Relaxed structures: Cmc21 Rb2Se3(010) on P4mm BaTiO3(100)

1 cell of Rb2Se3(010) on 4 of BaTiO3(100), with [100] along [010]; the film is strained by +2.5% and +1.8% in the plane and −1.3% along its normal. The learned potential PET-MAD placed the film on the substrate, for up to three pairs of terminations. DFT then relaxed up to 6 Å on each side of the interface, with the rest of the substrate held and the rest of the film rigid, and the same atoms of each slab alone.

The interface (20 Ba, 60 O, 20 Rb, 30 Se and 20 Ti atoms), relaxed in r2SCAN+rVV10:
150
Lattice="7.9523 0 0 0 8.0758 0 0 0 60.48" pbc="T T F"
O 1.981 1.968 7.939
O 5.957 1.968 7.939
O 1.981 6.006 7.939
O 5.957 6.006 7.939
Ba 0.01 0.02 7.985
Ba 3.986 0.02 7.985
Ba 0.01 4.058 7.985
Ba 3.986 4.058 7.985
Ti 2.004 2.074 9.832
Ti 5.98 2.074 9.832
O 1.986 3.969 9.842
O 5.962 3.969 9.842
Ti 2.004 6.112 9.832
Ti 5.98 6.112 9.832
O 1.986 8.007 9.842
O 5.962 8.007 9.842
O 3.968 1.98 9.85
O 7.944 1.98 9.85
O 3.968 6.018 9.85
O 7.944 6.018 9.85
Ba 0.004 0.014 11.89
Ba 3.98 0.014 11.89
O 1.986 1.972 11.88
O 5.962 1.972 11.88
Ba 0.004 4.052 11.89
Ba 3.98 4.052 11.89
O 1.986 6.01 11.88
O 5.962 6.01 11.88
O 0 1.974 13.85
O 3.976 1.974 13.85
Ti 1.988 2.087 13.85
Ti 5.964 2.087 13.85
O 1.988 3.953 13.85
O 5.964 3.953 13.85
O 0 6.012 13.85
O 3.976 6.012 13.85
Ti 1.988 6.125 13.85
Ti 5.964 6.125 13.85
O 1.988 7.991 13.85
O 5.964 7.991 13.85
Ba 0 0.013 15.838
Ba 3.976 0.013 15.838
O 1.988 1.974 15.838
O 5.964 1.974 15.838
Ba 0 4.051 15.838
Ba 3.976 4.051 15.838
O 1.988 6.012 15.838
O 5.964 6.012 15.838
O 0 1.974 17.826
O 3.976 1.974 17.826
Ti 1.988 2.087 17.826
Ti 5.964 2.087 17.826
O 1.988 3.953 17.826
O 5.964 3.953 17.826
O 0 6.012 17.826
O 3.976 6.012 17.826
Ti 1.988 6.125 17.826
Ti 5.964 6.125 17.826
O 1.988 7.991 17.826
O 5.964 7.991 17.826
Ba 0 0.013 19.814
Ba 3.976 0.013 19.814
O 1.988 1.974 19.814
O 5.964 1.974 19.814
Ba 0 4.051 19.814
Ba 3.976 4.051 19.814
O 1.988 6.012 19.814
O 5.964 6.012 19.814
O 0.04 1.968 21.807
O 4.016 1.966 21.812
Ti 1.933 2.094 21.822
Ti 5.912 2.093 21.824
O 2.003 3.943 21.804
O 5.977 3.943 21.804
O 0.041 6.009 21.794
O 4.018 6.013 21.792
Ti 1.918 6.142 21.755
Ti 5.897 6.141 21.755
O 1.998 7.981 21.8
O 5.981 7.98 21.801
O 2.007 1.976 23.817
O 6.002 1.972 23.816
Ba 3.956 4.004 23.846
Ba 7.931 4.002 23.827
O 2.011 6.002 23.757
O 5.984 5.999 23.757
Ba 3.958 0.051 23.858
Ba 7.936 0.059 23.904
Ti 1.935 6.099 25.578
Ti 5.907 6.099 25.577
O 4.036 5.931 25.746
O 0.054 5.967 25.737
O 4.055 1.971 25.787
Ti 5.852 2.138 25.832
Ti 1.903 2.15 25.83
O 6.019 3.947 25.814
O 1.99 3.964 25.814
O 2.059 7.877 25.81
O 5.96 7.884 25.807
O 0.1 1.971 25.861
Rb 7.95 4.469 28.001
Rb 3.975 7.401 28.058
Se 5.905 1.931 28.571
Se 2.132 1.975 28.57
Se 4.031 3.323 29.061
Se 0.026 7.341 29.951
Se 1.921 6.007 30.531
Se 6.078 6.015 30.529
Rb 0.032 2.95 31.184
Rb 4.002 0.697 31.451
Rb 4.003 4.727 33.042
Rb 0.027 7.013 33.29
Se 1.901 1.974 33.98
Se 6.103 1.981 33.971
Se 0.026 3.361 34.508
Se 4.002 7.396 35.286
Se 2.127 6.016 35.821
Se 5.875 6.011 35.818
Rb 4.001 2.975 36.506
Rb 0.026 0.688 36.749
Rb 0.027 4.727 38.38
Rb 4.003 7.013 38.628
Se 2.127 1.981 39.309
Se 5.877 1.974 39.318
Se 4.002 3.361 39.846
Se 0.026 7.396 40.624
Se 1.899 6.011 41.156
Se 6.103 6.016 41.159
Rb 0.025 2.975 41.844
Rb 4.002 0.688 42.087
Rb 4.003 4.727 43.717
Rb 0.027 7.013 43.966
Se 6.103 1.981 44.647
Se 1.901 1.974 44.656
Se 0.026 3.361 45.184
Se 4.002 7.396 45.961
Se 2.127 6.016 46.497
Se 5.875 6.011 46.493
Rb 4.001 2.975 47.182
Rb 0.026 0.688 47.425
Rb 0.027 4.761 49.018
Rb 4.006 6.968 49.267
Se 2.103 1.972 50.055
Se 5.892 1.967 50.055
Se 3.996 3.348 50.566
Se 0.022 7.372 51.367
Se 1.911 5.99 51.835
Se 6.085 5.994 51.842
Rb 0.021 3.235 52.477
Rb 3.998 0.474 52.575

The strained slab of Cmc21 Rb2Se3(010) alone (20 Rb and 30 Se atoms), relaxed in r2SCAN+rVV10:
50
Lattice="7.9523 0 0 0 8.0758 0 0 0 38.4" pbc="T T F"
Rb 0.031 4.552 6.887
Rb 4.007 7.262 6.963
Se 2.126 1.957 7.599
Se 5.892 1.955 7.602
Se 4.01 3.352 8.059
Se 0.031 7.419 8.911
Se 1.917 6.02 9.409
Se 6.099 6.02 9.41
Rb 0.036 2.957 10.158
Rb 4.008 0.738 10.393
Rb 4.01 4.734 12.005
Rb 0.034 7.021 12.253
Se 1.908 1.981 12.943
Se 6.11 1.988 12.934
Se 0.033 3.369 13.471
Se 4.01 7.404 14.249
Se 2.134 6.023 14.784
Se 5.882 6.019 14.781
Rb 4.009 2.983 15.469
Rb 0.033 0.696 15.712
Rb 0.034 4.734 17.342
Rb 4.01 7.021 17.591
Se 2.134 1.988 18.272
Se 5.884 1.981 18.281
Se 4.01 3.369 18.809
Se 0.033 7.404 19.586
Se 1.906 6.019 20.119
Se 6.11 6.023 20.122
Rb 0.032 2.983 20.807
Rb 4.009 0.696 21.05
Rb 4.01 4.734 22.68
Rb 0.034 7.021 22.929
Se 1.908 1.981 23.619
Se 6.11 1.988 23.61
Se 0.033 3.369 24.147
Se 4.01 7.404 24.924
Se 2.134 6.023 25.459
Se 5.882 6.019 25.456
Rb 4.009 2.983 26.145
Rb 0.033 0.696 26.388
Rb 0.034 4.769 27.98
Rb 4.013 6.976 28.23
Se 2.111 1.98 29.017
Se 5.899 1.975 29.018
Se 4.004 3.355 29.529
Se 0.029 7.379 30.33
Se 1.919 5.998 30.798
Se 6.092 6.001 30.804
Rb 0.028 3.243 31.44
Rb 4.005 0.481 31.538

The interface (20 Ba, 60 O, 20 Rb, 30 Se and 20 Ti atoms), relaxed in r2SCAN+rVV10:
150
Lattice="7.9523 0 0 0 8.0758 0 0 0 60.48" pbc="T T F"
O 0.096 1.929 7.676
O 4.073 1.929 7.676
O 2.035 3.887 7.698
O 6.011 3.887 7.698
O 0.096 5.967 7.676
O 4.073 5.967 7.676
O 2.035 7.925 7.698
O 6.011 7.925 7.698
Ti 1.912 2.096 7.809
Ti 5.888 2.096 7.809
Ti 1.912 6.134 7.809
Ti 5.888 6.134 7.809
Ba 3.957 0.009 9.609
Ba 7.934 0.009 9.609
Ba 3.957 4.047 9.609
Ba 7.934 4.047 9.609
O 2.011 1.966 9.689
O 5.987 1.966 9.689
O 2.011 6.004 9.689
O 5.987 6.004 9.689
O 0.048 1.962 11.676
O 4.024 1.962 11.676
Ti 1.919 2.101 11.694
Ti 5.895 2.101 11.694
O 2.007 3.935 11.679
O 5.984 3.935 11.679
O 0.048 6 11.676
O 4.024 6 11.676
Ti 1.919 6.139 11.694
Ti 5.895 6.139 11.694
O 2.007 7.973 11.679
O 5.984 7.973 11.679
Ba 0 0.013 13.662
Ba 3.976 0.013 13.662
O 1.988 1.974 13.662
O 5.964 1.974 13.662
Ba 0 4.051 13.662
Ba 3.976 4.051 13.662
O 1.988 6.012 13.662
O 5.964 6.012 13.662
O 0 1.974 15.65
O 3.976 1.974 15.65
Ti 1.988 2.087 15.65
Ti 5.964 2.087 15.65
O 1.988 3.953 15.65
O 5.964 3.953 15.65
O 0 6.012 15.65
O 3.976 6.012 15.65
Ti 1.988 6.125 15.65
Ti 5.964 6.125 15.65
O 1.988 7.991 15.65
O 5.964 7.991 15.65
Ba 0 0.013 17.638
Ba 3.976 0.013 17.638
O 1.988 1.974 17.638
O 5.964 1.974 17.638
Ba 0 4.051 17.638
Ba 3.976 4.051 17.638
O 1.988 6.012 17.638
O 5.964 6.012 17.638
O 0 1.974 19.626
O 3.976 1.974 19.626
Ti 1.988 2.087 19.626
Ti 5.964 2.087 19.626
O 1.988 3.953 19.626
O 5.964 3.953 19.626
O 0 6.012 19.626
O 3.976 6.012 19.626
Ti 1.988 6.125 19.626
Ti 5.964 6.125 19.626
O 1.988 7.991 19.626
O 5.964 7.991 19.626
O 1.987 1.974 21.589
O 5.963 1.971 21.592
Ba 0.007 4.064 21.589
Ba 3.974 4.064 21.589
O 1.985 6.013 21.614
O 5.961 6.015 21.617
Ba 3.985 8.072 21.59
Ba 7.949 8.072 21.589
O 3.976 1.992 23.586
O 7.947 1.993 23.586
Ti 1.997 2.058 23.602
Ti 5.972 2.102 23.608
O 1.986 3.979 23.648
O 5.961 3.992 23.618
O 1.986 8.009 23.606
O 5.963 7.991 23.649
O 3.96 6.022 23.665
O 7.939 6.02 23.665
Ti 2.013 6.124 23.679
Ti 5.99 6.086 23.681
Ba 4.026 0.093 25.487
Ba 7.918 0.094 25.485
O 1.987 1.926 25.47
O 5.963 1.998 25.481
Ba 0.065 3.97 25.517
Ba 3.925 3.97 25.515
O 5.955 5.976 25.619
O 1.978 6.075 25.61
Rb 5.967 5.066 28.26
Rb 1.989 7.163 28.272
Se 0.058 2.186 28.714
Se 3.921 2.187 28.713
Se 1.989 3.524 29.129
Se 5.965 7.785 30.219
Se 4.096 6.389 30.782
Se 7.834 6.39 30.784
Rb 5.966 3.253 31.395
Rb 1.988 1.104 31.594
Rb 1.987 5.1 33.284
Rb 5.964 7.387 33.532
Se 7.838 2.347 34.222
Se 4.087 2.354 34.214
Se 5.963 3.735 34.751
Se 1.987 7.77 35.528
Se 0.111 6.389 36.063
Se 3.859 6.385 36.06
Rb 1.986 3.349 36.749
Rb 5.963 1.062 36.991
Rb 5.963 5.1 38.622
Rb 1.988 7.387 38.87
Se 3.861 2.347 39.56
Se 0.111 2.354 39.551
Se 1.987 3.735 40.088
Se 5.963 7.77 40.866
Se 4.088 6.389 41.401
Se 7.836 6.385 41.398
Rb 5.962 3.349 42.086
Rb 1.986 1.062 42.329
Rb 1.987 5.1 43.96
Rb 5.964 7.387 44.208
Se 7.838 2.347 44.898
Se 4.087 2.354 44.889
Se 5.963 3.735 45.426
Se 1.987 7.77 46.203
Se 0.111 6.389 46.739
Se 3.859 6.385 46.736
Rb 1.986 3.349 47.424
Rb 5.963 1.062 47.667
Rb 5.964 5.135 49.26
Rb 1.991 7.342 49.509
Se 0.088 2.346 50.297
Se 3.876 2.341 50.297
Se 1.981 3.721 50.808
Se 5.958 7.745 51.609
Se 4.07 6.367 52.084
Se 7.848 6.364 52.077
Rb 5.958 3.609 52.719
Rb 1.982 0.848 52.817
